Relaxed structures from a DFT study of the recoil ejection of HCl from the surface of α-quartz SiO2(0001) with 9.7 geminal silanols per nm², then modified (added HCl: 0.7 per nm²)

They can include metastable forms, forms that only their symmetry keeps from distorting, and reference structures, such as a clean host or a free molecule. Many lattices were held, and may come from another functional. Learned potentials proposed many of the starting structures, and made any amorphous part.

A slab (1 Cl, 29 H, 84 O and 35 Si atoms), relaxed in r2SCAN with the first 56 atoms held:
149
Lattice="12.8783 0 0 -6.4392 11.153 0 0 0 25.5" pbc="T T F"
O 4.898 0.035 2
H 0.004 0.703 2.009
O 0.299 1.628 2
H 8.283 2.296 2.009
O 8.578 3.221 2
H 3.683 3.89 2.009
O 3.978 4.815 2
H -0.916 5.483 2.009
O -0.621 6.408 2
H 7.363 7.076 2.009
O 7.658 8.001 2
H 2.764 8.669 2.009
O 3.058 9.595 2
H -1.836 10.263 2.009
H 6.634 0.006 2.192
H 2.035 1.599 2.192
H 10.314 3.192 2.192
H 5.714 4.786 2.192
H 1.115 6.379 2.192
H -3.484 7.972 2.192
H 4.794 9.565 2.192
O 7.541 0.274 2.441
O 2.942 1.867 2.441
O -1.658 3.46 2.441
O 6.621 5.053 2.441
O 2.022 6.647 2.441
O -2.578 8.24 2.441
O 5.701 9.833 2.441
Si 4.106 0.968 3.098
Si -0.493 2.562 3.098
Si 7.786 4.155 3.098
Si 3.187 5.748 3.098
Si -1.413 7.341 3.098
Si 6.866 8.935 3.098
Si 2.267 10.528 3.098
O 9.677 0.513 3.697
O 5.077 2.107 3.697
O 0.478 3.7 3.697
O 8.757 5.293 3.697
O 4.157 6.887 3.697
O -0.442 8.48 3.697
O -5.042 10.073 3.697
O -0.869 1.538 4.291
O 7.41 3.131 4.291
O 2.81 4.724 4.291
O -1.789 6.317 4.291
O 6.49 7.911 4.291
O 1.891 9.504 4.291
O -2.709 11.097 4.291
Si 10.744 0.739 4.89
Si 6.144 2.333 4.89
Si 1.545 3.926 4.89
Si -3.054 5.519 4.89
Si 5.225 7.113 4.89
Si 0.625 8.706 4.89
Si -3.974 10.299 4.89
O 6.607 0.919 5.504
O 2.004 2.516 5.513
O 10.296 4.115 5.523
O 5.719 5.695 5.473
O 1.076 7.294 5.522
O -3.502 8.902 5.541
O 4.76 10.475 5.505
O 1.777 0.002 6.087
O 10.083 1.591 6.097
O 5.455 3.17 6.083
O 0.869 4.77 6.094
O 9.146 6.371 6.086
O 4.555 7.945 6.099
O -0.056 9.549 6.089
Si 1.756 1.482 6.73
Si 10.049 3.072 6.735
Si 5.427 4.663 6.679
Si 0.823 6.25 6.731
Si -3.756 7.845 6.741
Si 4.515 9.433 6.718
Si -0.086 11.032 6.714
O 3.975 4.908 7.328
O 4.921 0.075 7.433
O 8.603 3.27 7.432
O 7.683 8.046 7.448
O 3.07 9.616 7.415
O 0.344 1.714 7.482
O -0.613 6.422 7.45
O 7.512 0.103 7.816
O 2.923 1.704 7.827
O 6.552 4.864 7.818
O 5.67 9.665 7.826
O -1.686 3.3 7.859
O 1.968 6.48 7.851
O -2.611 8.033 7.871
Si 4.197 1.018 8.529
Si 7.843 4.205 8.509
Si 3.283 5.799 8.481
Si 6.947 8.988 8.537
Si 2.349 10.565 8.509
Si -0.406 2.635 8.585
Si -1.342 7.327 8.575
O 9.866 0.492 9.021
O 8.862 5.339 9.024
O 4.331 6.892 9.028
O 5.258 2.108 9.058
O -0.279 8.402 9.131
O -4.874 10.08 9.071
O 0.619 3.73 9.181
O 3.721 0.203 9.839
O 7.399 3.387 9.831
O 2.885 4.895 9.753
O 6.457 8.177 9.846
O 1.865 9.759 9.82
O -0.912 1.792 9.869
O -1.831 6.471 9.863
Si 10.723 0.875 10.343
Si 6.164 2.48 10.348
Si -3.155 5.683 10.348
Si 5.213 7.268 10.337
Si 1.654 4.068 10.387
Si 0.653 8.847 10.378
Si -3.96 10.459 10.355
O 6.913 1.238 11.07
O 2.347 2.8 11.111
H 9.879 3.441 11.12
O 5.956 6.03 11.072
O 1.444 7.665 11.146
O -3.224 9.233 11.107
O 5.006 10.803 11.109
O 10.21 4.374 11.175
O 1.558 0.233 11.345
H 6.526 0.353 11.257
H 8.783 1.536 11.299
O 9.734 1.779 11.288
H 1.949 1.913 11.264
H 5.571 5.147 11.262
H 1.129 6.748 11.328
O 8.846 6.681 11.303
H 3.315 7.981 11.343
O 4.278 8.17 11.329
H -3.623 8.348 11.275
H 4.624 9.913 11.274
H 0.6 0.047 11.371
H 4.294 3.171 11.388
O 5.248 3.382 11.358
H 7.891 6.48 11.363
H -1.228 9.591 11.376
O -0.271 9.782 11.358
O 0.956 5.084 11.457
H 0.409 4.737 12.191
H -1.82 4.269 12.55
Cl -1.027 4.082 13.608
